Relaxed crystal structures

Sr2Pt3O8 (R-3m), relaxed in PBE:
{"group": "R-3m", "cell": {"a": 6.395, "c": 16.164}, "sites": [["Sr", "6c", 0, 0, 0.1432], ["Pt", "9e", 0.5, 0, 0], ["O", "6c", 0, 0, 0.3915], ["O", "18h", 0.8134, 0.1866, 0.0663]]}
